Relaxed structures from a DFT study of these cases:
- N on O's site with added F near the interface of amorphous Al2O3 on amorphous InGaZnO4
- N on O's site near the interface of amorphous Al2O3 on amorphous InGaZnO4

They can include metastable forms and reference structures, such as a clean host or a free molecule. Learned potentials proposed many of the starting structures, and made any amorphous part.

A periodic cell (Al52Ga20In20NO157Zn20, charge +3), relaxed in r2SCAN:
270
Lattice="11 0 0 0 11 0 0 0 25.6374" pbc="T T T"
O 7.571 9.489 0.247
Ga 8.298 3.751 0.305
O 0.268 9.921 0.265
In 2.591 3.959 0.5
O 5.685 7.197 0.635
Zn 6.934 0.262 0.667
Zn 3.542 0.53 0.665
Ga 5.706 5.318 1.059
O 8.977 5.325 1.087
In 10.95 6.146 1.15
In 3.577 7.518 1.094
In 9.408 9.086 1.06
O 5.863 3.25 1.169
O 1.393 7.72 1.151
O 3.853 5.384 1.368
O 3.116 2.199 1.647
O 9.097 2.655 1.597
Zn 10.996 2.91 1.632
O 3.332 9.834 1.635
O 0.44 0.986 1.76
Zn 1.457 9.636 1.85
O 0.933 4.489 2.191
O 5.826 0.287 2.37
Ga 5.757 2.126 2.547
O 8.801 10.602 2.488
O 9.636 7.546 2.554
O 6.412 5.597 2.856
Zn 8.457 5.815 2.926
Ga 10.374 0.326 3.075
O 4.316 7.728 3.108
Ga 2.837 2.022 3.432
Zn 8.829 2.897 3.473
O 0.387 9.74 3.513
In 4.285 9.909 3.506
O 7.13 2.132 3.797
O 1.045 6.743 3.76
O 4.582 2.721 3.887
Zn 4.961 4.738 3.898
Ga 1.331 4.899 3.969
Ga 10.715 7.997 3.993
In 7.38 10.944 4.101
O 9.373 4.548 4.248
O 2.943 0.401 4.257
Zn 2.87 7.153 4.26
In 6.065 7.357 4.277
O 1.658 3.028 4.378
O 10.094 1.468 4.498
O 6.02 9.43 4.54
O 3.206 5.223 4.585
O 7.946 6.918 5.024
Zn 1.594 10.191 5.009
O 2.958 8.851 5.159
Ga 5.758 2.472 5.434
O 6.17 4.285 5.493
Zn 0.093 2.962 5.613
O 8.689 10.065 5.551
O 10.662 8.165 5.812
O 6.682 0.992 5.934
O 0.829 4.892 5.904
In 8.299 4.998 5.937
O 5.13 6.861 6.14
In 2.776 4.005 6.316
In 9.78 0.538 6.467
O 4.182 2.339 6.593
In 8.659 8.226 6.614
Zn 0.284 6.528 6.708
O 0.861 10.755 6.738
In 3.888 8.271 6.924
Zn 2.736 0.894 7.013
O 9.737 2.62 7.045
O 1.514 2.504 7.154
Zn 5.711 5.364 7.248
O 4.271 10.358 7.342
O 9.397 6.295 7.393
In 6.416 10.771 7.518
O 1.751 7.64 7.616
O 7.423 4.396 7.767
Ga 0.83 9.259 7.842
O 7.065 8.821 7.911
O 4.01 4.537 7.993
O 8.437 0.409 8.14
In 8.049 2.524 8.489
Ga 4.395 2.566 8.509
O 10.151 9.086 8.635
O 6.054 1.726 8.673
In 0.206 3.04 8.718
Zn 8.519 5.501 9.005
O 4.177 8.258 9.047
O 3.285 1.079 9.06
Ga 3.898 10.183 9.218
O 5.936 6.013 9.336
O 1.971 9.719 9.341
O 10.903 1.179 9.627
O 9.403 3.805 9.646
Zn 2.251 7.606 9.581
In 6.268 8.046 9.682
Ga 4.366 5.188 9.758
O 1.619 3.946 9.947
Zn 1.603 0.484 10.047
In 9.348 10.91 9.965
Ga 10.047 7.966 10.135
O 8.397 7.098 10.183
O 5.545 10.222 10.218
O 4.368 3.378 10.263
O 0.53 6.963 10.411
Zn 6.128 1.181 10.565
O 8.052 1.488 10.6
O 3.288 6.332 10.758
Ga 2.761 2.983 11.14
O 9.813 9.41 11.339
In 9.203 2.853 11.649
In 1.022 5.282 11.551
O 2.106 1.362 11.666
Ga 4.115 7.499 11.947
O 3.389 9.247 11.936
Zn 7.971 6.474 11.988
O 5.965 7.709 12.011
O 5.832 4.333 12.095
O 5.164 1.28 12.196
O 10.964 3.594 12.293
Zn 4.924 10.399 12.308
O 8.321 4.692 12.417
O 2.626 4.199 12.492
O 10.025 1.106 12.86
Ga 0.883 1.288 13.039
N 5.303 4.068 13.167
Ga 9.834 9.095 13.177
O 8.362 7.891 13.274
O 0.55 8.28 13.447
Ga 2.192 9.185 13.351
O 3.409 7.067 13.546
Ga 5.805 2.175 13.616
O 0.506 5.638 13.622
Zn 3.682 5.102 13.711
O 7.609 2.474 13.829
Ga 6.64 8.345 13.758
O 6.136 10.113 13.924
O 1.524 10.799 13.938
Al 0.189 3.977 14.079
Al 8.108 4.178 14.067
O 1.093 2.504 14.349
Al 0.59 6.978 14.691
O 9.558 10.001 14.719
In 9.28 1.129 14.857
O 9.587 3.734 14.868
O 7.445 5.559 14.966
O 3.104 9.181 15.018
O 5.736 7.588 15.244
O 5.255 1.5 15.271
Al 3.643 7.501 15.401
Al 6.103 10.933 15.535
O 4.121 5.708 15.567
O 1.962 6.756 15.726
O 10.182 7.234 15.689
Al 2.011 10.446 15.691
O 3.101 3.454 15.823
Al 5.847 5.742 15.875
O 7.719 0.36 16.125
Al 1.452 2.51 16.105
O 0.71 4.271 16.097
Al 8.586 6.53 16.135
Al 2.422 5.066 16.227
Al 9.872 8.991 16.198
O 2.346 1.02 16.315
O 8.174 8.305 16.346
Al 4.586 2.747 16.43
O 0.557 9.634 16.372
O 10.6 1.866 16.493
O 5.843 4.05 16.611
Al 9.895 3.569 16.712
O 5.501 9.777 16.723
Al 6.522 8.281 16.927
O 8.92 5.094 17.139
O 8.133 2.739 17.227
O 6.728 6.415 17.319
O 3.955 7.688 17.327
Al 7.324 4.227 17.602
O 2.77 10.159 17.661
Al 7.867 1.091 17.752
Al 4.237 9.331 17.89
O 4.335 1.962 17.951
O 2.528 5.227 17.961
O 1.569 2.592 18.068
Al 1.038 9.576 18.087
Al 2.663 1.062 18.174
Al 2.766 6.896 18.425
O 10.327 3.498 18.522
O 10.174 9.078 18.45
O 6.471 0.491 18.645
Al 10.888 1.763 18.63
O 1.387 7.946 18.595
O 9.327 0.749 18.687
Al 1.155 4.294 18.723
O 6.713 8.507 18.697
O 0.901 0.202 18.812
O 0.1 5.734 18.867
Al 7.199 6.786 19.138
Al 9.447 5.039 19.234
O 7.467 4.725 19.29
O 8.938 6.835 19.279
Al 10.702 7.421 19.261
Al 5.138 1.498 19.503
Al 9.478 10.261 19.629
O 4.557 9.339 19.662
Al 6.381 9.957 19.832
O 3.368 0.869 19.888
O 3.472 6.743 20.022
O 5.957 6.377 20.333
O 0.447 1.911 20.429
O 1.857 4.249 20.404
O 6.013 2.796 20.457
O 8.007 10.149 20.508
Al 0.972 0.196 20.712
Al 6.154 4.614 20.8
Al 4.862 7.749 20.803
O 2.058 9.758 20.835
O 5.592 0.346 20.902
O 9.764 4.726 20.952
O 0.107 7.47 20.991
Al 3.753 10.446 20.98
Al 2.949 5.468 21.121
O 10.455 10.341 21.052
Al 1.271 2.977 21.51
O 6.225 8.766 21.467
O 4.386 4.555 21.644
Al 6.62 1.66 21.834
Al 0.057 5.788 21.836
Al 1.659 8.182 21.783
O 3.617 8.306 22.025
O 1.822 6.3 22.194
Al 7.607 9.617 22.154
O 8.28 2.347 22.261
O 7.194 4.86 22.299
Al 8.881 4.2 22.411
O 0.989 0.485 22.518
O 2.68 2.458 22.519
O 0.408 3.971 22.65
O 3.866 10.95 22.77
Al 4.143 3.354 22.925
Al 10.607 10.245 22.865
O 7.008 0.107 23.022
O 9.076 9.083 22.999
O 5.61 2.383 23.134
O 9.784 5.944 23.107
Al 2.457 0.852 23.313
O 0.773 8.874 23.281
O 5.032 6.476 23.543
Al 6.579 5.78 23.697
Al 4.146 7.944 23.652
Al 5.356 10.859 23.747
Al 9.281 7.468 23.777
Al 8.711 1.721 23.881
O 10.009 0.534 24.193
O 9.316 3.544 24.225
O 7.58 7.183 24.199
O 5.366 9.152 24.258
Al 0.102 3.937 24.35
O 4.069 3.494 24.69
O 2.834 8.066 24.79
O 2.137 0.517 24.969
Al 5.72 2.662 25.022
Al 1.049 8.41 25.021
O 6.692 4.626 25.086
O 5.199 0.826 25.247
O 7.503 1.961 25.186
O 1.012 5.151 25.221
O 10.275 7.67 25.24
Al 6.559 8.242 25.203
O 0.6 2.58 25.357
Al 0.44 0.749 25.512

A periodic cell (Al52Ga20In20NO157Zn20, charge +3), relaxed in r2SCAN:
270
Lattice="11 0 0 0 11 0 0 0 25.6374" pbc="T T T"
Ga 8.29 3.752 0.307
O 7.562 9.483 0.25
O 0.262 9.921 0.267
In 2.589 3.958 0.497
Zn 6.924 0.258 0.647
Zn 3.537 0.534 0.665
O 5.691 7.199 0.654
Ga 5.704 5.319 1.06
O 8.978 5.319 1.103
In 3.577 7.517 1.088
In 9.402 9.082 1.054
O 5.862 3.25 1.169
In 10.949 6.145 1.154
O 1.388 7.719 1.156
O 3.851 5.385 1.365
O 9.091 2.652 1.599
Zn 10.991 2.909 1.625
O 3.34 9.832 1.631
O 3.117 2.202 1.654
O 0.446 0.988 1.757
Zn 1.463 9.641 1.839
O 0.935 4.479 2.205
O 5.843 0.288 2.372
Ga 5.774 2.126 2.546
O 8.819 10.596 2.491
O 9.646 7.548 2.561
O 6.418 5.587 2.867
Zn 8.468 5.815 2.94
Ga 10.388 0.325 3.075
O 4.323 7.725 3.107
Ga 2.853 2.021 3.438
Zn 8.847 2.895 3.477
O 0.41 9.745 3.516
In 4.306 9.903 3.494
O 7.141 2.138 3.807
O 1.053 6.736 3.773
O 4.6 2.721 3.893
Zn 4.986 4.727 3.914
Ga 1.35 4.891 3.974
Ga 10.734 8.006 3.988
In 7.396 10.931 4.09
O 2.973 0.396 4.252
O 9.387 4.538 4.271
Zn 2.876 7.157 4.251
In 6.067 7.347 4.283
O 1.689 3.02 4.419
O 10.119 1.476 4.495
O 6.037 9.416 4.531
O 3.228 5.226 4.583
O 7.959 6.915 5.019
Zn 1.627 10.193 5.002
O 2.981 8.845 5.168
Ga 5.794 2.45 5.426
O 6.185 4.27 5.536
O 8.723 10.056 5.529
Zn 0.104 2.988 5.642
O 10.696 8.179 5.812
O 6.694 0.954 5.919
O 0.862 4.889 5.913
In 8.297 5.006 5.944
O 5.16 6.847 6.168
In 2.821 4.003 6.305
In 9.813 0.526 6.447
O 4.208 2.317 6.59
In 8.684 8.229 6.603
Zn 0.315 6.532 6.688
O 0.909 10.768 6.74
In 3.901 8.252 6.934
Zn 2.762 0.875 7.047
O 9.811 2.582 7.08
O 1.587 2.531 7.229
Zn 5.729 5.357 7.299
O 9.431 6.3 7.374
O 4.284 10.334 7.366
In 6.445 10.759 7.528
O 1.781 7.632 7.617
O 7.472 4.398 7.81
Ga 0.856 9.252 7.821
O 7.076 8.799 7.893
O 4.007 4.534 8.011
O 8.487 0.389 8.129
Ga 4.458 2.537 8.481
In 8.125 2.519 8.483
O 6.12 1.695 8.632
O 10.169 9.083 8.597
In 0.345 3.012 8.806
Zn 8.619 5.492 8.997
O 3.339 1.069 9.115
O 4.166 8.22 9.087
Ga 3.928 10.165 9.239
O 1.986 9.715 9.335
O 5.91 6.006 9.384
O 9.559 3.829 9.634
Zn 2.287 7.631 9.599
O 10.966 1.183 9.712
In 6.282 8.042 9.675
Ga 4.369 5.135 9.797
In 9.387 10.922 9.955
Zn 1.654 0.447 10.116
Ga 10.033 7.963 10.087
O 4.544 3.323 10.212
O 1.819 3.815 10.2
O 8.406 7.074 10.162
O 5.607 10.204 10.176
O 0.542 6.966 10.333
Zn 6.181 1.183 10.546
O 8.105 1.532 10.561
O 3.248 6.22 10.879
Ga 3.102 2.795 11.255
O 9.852 9.403 11.296
In 1.058 5.318 11.445
In 9.251 2.902 11.631
O 2.166 1.31 11.737
Zn 7.799 6.404 11.936
O 3.414 9.235 11.905
Ga 4.138 7.463 11.991
O 5.967 7.7 11.969
O 5.152 1.26 12.139
O 10.873 3.914 12.344
O 8.122 4.601 12.299
Zn 4.944 10.383 12.295
O 10.073 1.233 12.827
O 3.635 3.736 12.8
N 5.199 3.933 12.843
Ga 0.924 1.225 13.095
Ga 9.839 8.997 13.111
O 8.346 7.846 13.173
O 0.55 8.176 13.379
Ga 2.244 9.1 13.373
Ga 5.759 2.23 13.57
O 5.388 5.102 13.556
O 3.281 7.245 13.578
O 1.145 5.526 13.682
Ga 6.66 8.329 13.739
O 7.586 2.455 13.845
Zn 3.218 5.283 13.813
O 6.155 10.092 13.893
O 1.454 10.699 13.944
Al 8.054 4.186 13.993
Al 0.218 4.024 14.129
O 1.174 2.57 14.265
O 9.525 9.998 14.586
Al 0.658 6.947 14.684
In 9.204 1.141 14.79
O 9.576 3.846 14.796
O 7.538 5.595 14.921
O 3.101 9.226 15.076
O 5.202 1.465 15.207
O 5.702 7.537 15.164
Al 5.758 5.607 15.429
O 10.14 7.203 15.514
Al 3.607 7.551 15.507
Al 6.085 10.923 15.506
O 3.985 5.769 15.62
Al 1.954 10.429 15.72
O 3.043 3.472 15.882
O 1.898 6.852 15.875
Al 9.822 8.973 16.035
O 7.702 0.368 16.103
Al 1.414 2.535 16.081
O 0.675 4.306 16.058
Al 8.561 6.514 16.105
O 2.267 1.025 16.292
Al 2.391 5.094 16.303
O 8.153 8.295 16.3
O 10.544 1.908 16.355
Al 4.557 2.733 16.363
O 5.819 4.03 16.397
O 0.467 9.627 16.378
Al 9.818 3.574 16.683
O 5.488 9.74 16.675
Al 6.468 8.188 16.883
O 8.943 5.125 17.141
O 8.068 2.811 17.184
O 6.731 6.345 17.244
O 3.951 7.716 17.367
Al 7.238 4.364 17.482
O 2.717 10.165 17.647
Al 7.841 1.147 17.718
O 4.314 1.961 17.905
Al 4.22 9.372 17.875
O 2.48 5.238 18.023
O 1.512 2.598 18.058
Al 0.959 9.573 18.107
Al 2.624 1.077 18.152
Al 2.733 6.921 18.441
O 10.29 3.494 18.5
O 10.162 9.088 18.55
O 6.454 0.501 18.61
O 1.354 7.958 18.625
O 9.301 0.792 18.67
Al 10.865 1.786 18.684
O 6.665 8.478 18.654
O 0.865 0.215 18.822
Al 1.106 4.301 18.757
O 0.059 5.741 18.897
Al 7.159 6.763 19.097
O 7.406 4.731 19.233
Al 9.393 5.04 19.208
O 8.893 6.834 19.293
Al 10.653 7.433 19.297
Al 5.123 1.511 19.468
O 4.534 9.363 19.647
Al 9.454 10.305 19.636
Al 6.362 9.951 19.795
O 3.347 0.892 19.861
O 3.445 6.757 20.031
O 5.928 6.38 20.322
O 0.429 1.924 20.449
O 5.989 2.799 20.447
O 1.833 4.246 20.423
O 7.975 10.161 20.489
Al 0.951 0.202 20.726
Al 6.136 4.619 20.772
Al 4.84 7.757 20.787
O 2.047 9.776 20.849
O 5.57 0.355 20.874
O 9.728 4.717 20.936
O 0.075 7.478 21.021
Al 3.745 10.479 20.96
Al 2.929 5.474 21.122
O 10.414 10.391 21.074
O 6.202 8.771 21.45
Al 1.261 2.978 21.534
O 4.367 4.563 21.643
Al 6.597 1.661 21.819
Al 0.029 5.784 21.825
Al 1.645 8.184 21.787
O 3.6 8.293 22.029
Al 7.587 9.617 22.133
O 1.797 6.297 22.197
O 8.261 2.346 22.259
O 7.171 4.858 22.287
Al 8.858 4.197 22.399
O 0.977 0.499 22.532
O 2.671 2.464 22.533
O 0.377 3.971 22.654
O 3.859 10.955 22.76
Al 4.137 3.363 22.924
Al 10.586 10.254 22.873
O 6.986 0.105 23.006
O 9.054 9.085 22.993
O 5.6 2.386 23.131
O 9.761 5.935 23.103
Al 2.452 0.852 23.317
O 0.759 8.886 23.286
O 5.018 6.467 23.581
Al 4.134 7.937 23.65
Al 6.569 5.775 23.691
Al 5.344 10.852 23.74
Al 9.269 7.467 23.765
Al 8.697 1.723 23.878
O 9.992 0.534 24.203
O 9.298 3.541 24.231
O 7.569 7.179 24.196
O 5.354 9.148 24.259
Al 0.082 3.94 24.353
O 4.066 3.495 24.693
O 2.822 8.066 24.791
O 2.132 0.517 24.974
Al 5.713 2.659 25.017
Al 1.038 8.41 25.018
O 6.692 4.626 25.088
O 5.189 0.822 25.243
O 7.491 1.954 25.187
O 1.001 5.147 25.23
O 10.266 7.667 25.235
Al 6.55 8.236 25.2
O 0.591 2.58 25.354
Al 0.432 0.749 25.509

A periodic cell (Al52Ga20In20NO157Zn20, charge -1), relaxed in r2SCAN:
270
Lattice="11 0 0 0 11 0 0 0 25.6374" pbc="T T T"
O 7.603 9.482 0.242
Ga 8.312 3.739 0.321
O 0.3 9.922 0.262
In 2.59 3.95 0.498
Zn 6.923 0.241 0.666
Zn 3.582 0.534 0.685
O 5.741 7.19 0.676
Ga 5.717 5.3 1.086
O 8.993 5.318 1.087
In 3.606 7.515 1.086
O 1.414 7.716 1.13
In 9.436 9.093 1.09
O 5.879 3.22 1.187
In 10.969 6.141 1.156
O 3.862 5.388 1.317
O 3.103 2.203 1.631
O 9.086 2.654 1.625
O 3.377 9.794 1.583
Zn 10.99 2.889 1.656
O 0.418 0.97 1.765
Zn 1.504 9.636 1.85
O 0.942 4.47 2.175
O 5.802 0.284 2.306
O 9.686 7.515 2.542
Ga 5.838 2.096 2.583
O 8.848 10.554 2.556
O 6.426 5.545 2.872
Zn 8.477 5.782 2.952
Ga 10.423 0.292 3.148
O 4.351 7.698 3.093
Ga 2.879 2.015 3.429
Zn 8.883 2.83 3.54
O 0.453 9.706 3.506
In 4.347 9.881 3.467
O 1.131 6.712 3.702
O 7.186 2.036 3.845
O 4.63 2.667 3.893
Zn 5.024 4.683 3.986
Ga 1.367 4.862 3.964
Ga 10.793 7.948 3.971
O 2.95 0.341 4.123
O 1.651 2.985 4.339
O 9.356 4.529 4.252
Zn 2.95 7.106 4.312
In 6.095 7.33 4.294
In 7.49 10.921 4.258
O 6.112 9.398 4.43
O 10.112 1.442 4.542
O 3.232 5.16 4.561
O 7.967 6.896 5.043
Zn 1.668 10.164 5.026
O 3.039 8.833 5.141
Ga 5.727 2.397 5.526
O 6.195 4.205 5.535
Zn 0.122 2.888 5.635
O 8.834 10.101 5.658
O 10.697 8.085 5.762
O 0.846 4.873 5.87
O 6.623 0.898 6.018
In 8.311 4.975 5.975
O 5.058 6.805 6.08
In 2.784 4.022 6.367
O 4.134 2.316 6.577
Zn 0.319 6.5 6.736
In 8.731 8.228 6.675
O 0.913 10.716 6.725
In 9.849 0.511 6.766
In 3.948 8.289 6.963
Zn 2.746 0.892 7.093
O 9.708 2.631 7.053
O 1.487 2.506 7.153
Zn 5.655 5.371 7.325
O 4.177 10.383 7.345
O 9.443 6.241 7.389
O 1.808 7.623 7.587
O 7.429 4.424 7.796
O 7.009 8.787 7.795
Ga 0.852 9.223 7.847
In 6.394 10.823 7.758
O 3.984 4.508 8.021
O 8.431 0.405 8.361
In 8.046 2.56 8.548
Ga 4.371 2.703 8.548
O 10.138 8.906 8.455
O 6.031 1.893 8.666
In 0.217 3.073 8.754
Zn 8.522 5.525 9.025
O 3.296 1.161 9.092
O 4.198 8.313 9.082
O 5.904 6.123 9.18
O 10.922 1.05 9.291
O 1.937 9.73 9.331
Ga 3.866 10.2 9.256
Zn 2.218 7.585 9.578
O 9.443 3.841 9.653
In 6.308 8.146 9.674
O 5.671 10.414 9.859
Zn 1.599 0.524 10.009
O 1.618 3.945 9.984
Ga 9.957 7.938 10.055
Ga 4.635 5.307 10.211
O 8.291 7.089 10.19
In 9.38 0.197 10.381
O 4.463 3.433 10.37
O 0.442 6.939 10.374
Zn 6.012 1.332 10.598
O 7.938 1.714 10.632
O 3.152 6.388 10.745
Ga 2.791 3.038 11.152
O 9.748 9.362 11.252
O 2.126 1.402 11.607
In 1.129 5.359 11.625
In 9.152 3.005 11.723
O 3.398 9.368 11.8
O 5.42 5.934 11.882
Ga 4.221 7.501 11.94
Zn 7.479 6.357 11.957
O 5.902 8.472 11.961
O 5.195 1.246 12.304
O 10.988 3.627 12.303
O 10.103 0.99 12.368
O 8.207 4.689 12.441
Zn 5.014 10.339 12.417
O 2.729 4.216 12.544
Ga 0.875 1.228 12.921
Ga 9.79 8.948 13.065
Zn 4.376 4.753 13.232
O 8.296 7.798 13.194
Ga 2.279 9.081 13.286
O 0.514 8.269 13.429
O 3.241 7.351 13.464
O 0.466 5.628 13.65
Ga 5.915 2.148 13.723
O 7.827 2.203 13.658
Ga 6.683 8.436 13.799
O 1.504 10.736 13.82
Al 0.054 3.975 14.108
N 5.865 3.961 14.111
Al 7.786 4.116 14.057
O 6.269 10.196 14.064
O 0.745 2.321 14.361
O 9.51 10.044 14.516
Al 0.571 6.986 14.689
In 9.31 1.17 14.783
O 9.419 3.721 14.874
O 7.542 5.603 15.093
O 3.067 9.219 15.086
O 5.696 7.577 15.171
O 4.051 5.69 15.34
Al 3.648 7.482 15.295
O 5.343 1.442 15.399
Al 5.769 5.31 15.453
Al 1.889 10.439 15.569
O 1.939 6.784 15.735
O 10.138 7.295 15.66
Al 6.212 10.928 15.671
O 3.043 3.354 15.805
O 0.68 4.241 15.976
Al 2.458 5.039 16.045
Al 9.765 9.051 15.996
Al 1.382 2.49 16.08
O 7.851 0.369 16.217
Al 8.556 6.565 16.199
O 2.211 0.963 16.297
O 8.107 8.369 16.308
Al 4.59 2.752 16.405
O 0.42 9.706 16.356
O 10.51 1.881 16.568
Al 9.782 3.581 16.71
O 5.517 9.75 16.776
O 5.691 4.121 16.858
Al 6.426 8.152 16.896
O 9.008 5.17 17.244
O 8.046 2.883 17.267
O 3.99 7.671 17.292
O 6.853 6.401 17.4
Al 7.258 4.449 17.623
O 2.722 10.168 17.738
Al 7.892 1.21 17.778
O 2.494 5.206 17.828
Al 4.186 9.325 17.842
O 4.274 1.919 17.922
Al 2.623 1.043 18.139
O 1.547 2.584 18.051
Al 0.971 9.595 18.063
Al 2.737 6.873 18.302
O 10.35 3.537 18.524
O 1.379 7.956 18.54
O 6.481 0.558 18.638
Al 10.88 1.799 18.623
O 10.204 9.118 18.603
Al 1.173 4.301 18.676
O 6.708 8.516 18.702
O 0.854 0.215 18.836
O 9.299 0.852 18.786
O 0.157 5.757 18.974
Al 9.473 5.065 19.225
Al 7.241 6.841 19.168
Al 10.722 7.463 19.297
O 7.497 4.755 19.366
O 8.975 6.866 19.368
Al 5.109 1.536 19.465
O 4.548 9.368 19.64
Al 9.484 10.333 19.666
Al 6.381 9.992 19.766
O 3.323 0.913 19.905
O 3.467 6.744 19.924
O 0.46 1.935 20.449
O 1.93 4.226 20.354
O 5.968 6.412 20.352
O 5.987 2.82 20.456
O 7.989 10.17 20.503
Al 0.979 0.219 20.72
Al 4.849 7.781 20.723
Al 6.187 4.646 20.777
O 5.571 0.372 20.876
O 2.07 9.772 20.871
Al 3.758 10.495 20.942
O 9.781 4.72 20.962
O 0.118 7.513 21.031
Al 2.972 5.487 21.053
O 10.437 10.413 21.107
Al 1.325 2.998 21.487
O 6.196 8.788 21.477
O 4.403 4.601 21.649
Al 6.603 1.674 21.81
Al 0.066 5.799 21.81
Al 1.678 8.185 21.785
O 3.623 8.225 22.012
O 1.836 6.281 22.149
Al 7.598 9.618 22.13
O 8.275 2.345 22.251
O 7.207 4.865 22.311
Al 8.885 4.192 22.396
O 1.015 0.492 22.545
O 2.72 2.464 22.518
O 0.459 3.974 22.644
O 3.878 10.928 22.763
Al 4.166 3.391 22.921
Al 10.621 10.259 22.883
O 7.001 0.109 23.005
O 9.068 9.086 22.997
O 5.631 2.415 23.13
O 9.817 5.95 23.111
Al 2.488 0.861 23.319
O 0.783 8.877 23.293
O 5.047 6.441 23.648
Al 4.168 7.91 23.638
Al 6.601 5.761 23.721
Al 5.365 10.827 23.732
Al 9.301 7.475 23.773
Al 8.714 1.72 23.87
O 10.012 0.535 24.203
O 9.327 3.539 24.208
O 7.604 7.166 24.207
Al 0.114 3.938 24.334
O 5.385 9.127 24.263
O 4.083 3.491 24.692
O 2.852 8.056 24.771
O 2.165 0.542 24.982
Al 5.732 2.653 25.024
Al 1.067 8.407 25.024
O 6.714 4.604 25.105
O 5.207 0.818 25.211
O 7.517 1.95 25.183
O 1.018 5.152 25.212
O 10.283 7.68 25.244
Al 6.585 8.224 25.213
O 0.591 2.582 25.361
Al 0.46 0.751 25.525
